Relaxed crystal structures

NiTe2 (Pnnm), relaxed in r2SCAN:
{"group": "Pnnm", "cell": {"a": 5.353, "b": 6.504, "c": 3.923}, "sites": [["Ni", "2a", 0, 0, 0], ["Te", "4g", 0.2245, 0.3642, 0]]}

CuSb2 (Pnnm), relaxed in r2SCAN:
{"group": "Pnnm", "cell": {"a": 5.276, "b": 6.493, "c": 4.047}, "sites": [["Cu", "2a", 0, 0, 0], ["Sb", "4g", 0.2189, 0.3631, 0]]}

GeAs2 (Pnnm), relaxed in r2SCAN:
{"group": "Pnnm", "cell": {"a": 5.139, "b": 6.574, "c": 3.796}, "sites": [["Ge", "2a", 0, 0, 0], ["As", "4g", 0.1793, 0.3864, 0]]}

PtTe2 (Pnnm), relaxed in r2SCAN:
{"group": "Pnnm", "cell": {"a": 5.609, "b": 6.703, "c": 4.157}, "sites": [["Pt", "2a", 0, 0, 0], ["Te", "4g", 0.2326, 0.3628, 0]]}

PtTe2 (P21/c), relaxed in r2SCAN:
{"group": "P2_1/n", "cell": {"a": 6.805, "b": 6.108, "c": 4.735, "beta": 115.69}, "sites": [["Pt", "2a", 0, 0, 0], ["Te", "4e", 0.1703, 0.3814, -0.0178]]}
